Relaxed crystal structures

Pt2Cd (I41/amd), relaxed in r2SCAN:
{"group": "I4_1/amd", "origin": 2, "cell": {"a": 4.027, "c": 24.211}, "sites": [["Pt", "8e", 0, 0.25, 0.124], ["Pt", "8e", 0, 0.25, 0.7921], ["Cd", "8e", 0, 0.25, 0.2936]]}
